Relaxed crystal structures

Ca4PtO6 (R-3c), relaxed in r2SCAN+rVV10:
{"group": "R-3c", "cell": {"a": 9.272, "c": 11.185}, "sites": [["Ca", "6a", 0, 0, 0.25], ["Ca", "18e", 0.3644, 0, 0.25], ["Pt", "6b", 0, 0, 0], ["O", "36f", 0.033, 0.1927, 0.395]]}

CaPt5 (P6/mmm), relaxed in r2SCAN+rVV10:
{"group": "P6/mmm", "cell": {"a": 5.33, "c": 4.371}, "sites": [["Ca", "1a", 0, 0, 0], ["Pt", "2c", "1/3", "2/3", 0], ["Pt", "3g", 0.5, 0, 0.5]]}

CaNi3O6 (C2/m), relaxed in r2SCAN+rVV10:
{"group": "C2/m", "cell": {"a": 4.92, "b": 8.428, "c": 5.721, "beta": 108.76}, "sites": [["Ca", "2c", 0, 0, 0.5], ["Ni", "2b", 0, 0.5, 0], ["Ni", "4g", 0, 0.168, 0], ["O", "4i", 0.213, 0, 0.1846], ["O", "8j", 0.248, 0.3249, 0.1849]]}

CaNi3O6 (Cmcm), relaxed in r2SCAN+rVV10:
{"group": "Cmcm", "cell": {"a": 8.423, "b": 4.914, "c": 10.866}, "sites": [["Ca", "4c", 0, 0.3145, 0.25], ["Ni", "4a", 0, 0, 0], ["Ni", "8e", 0.3321, 0, 0], ["O", "8f", 0, 0.6434, 0.0922], ["O", "16h", 0.175, 0.1788, 0.0923]]}

CaC8O (Pmmm), relaxed in r2SCAN+rVV10:
{"group": "Pmmm", "cell": {"a": 4.918, "b": 4.239, "c": 5.951}, "sites": [["Ca", "1c", 0, 0, 0.5], ["O", "1g", 0, 0.5, 0.5], ["C", "2m", 0, 0.3336, 0], ["C", "2o", 0.5, 0.3341, 0], ["C", "4y", 0.2498, 0.1674, 0]]}
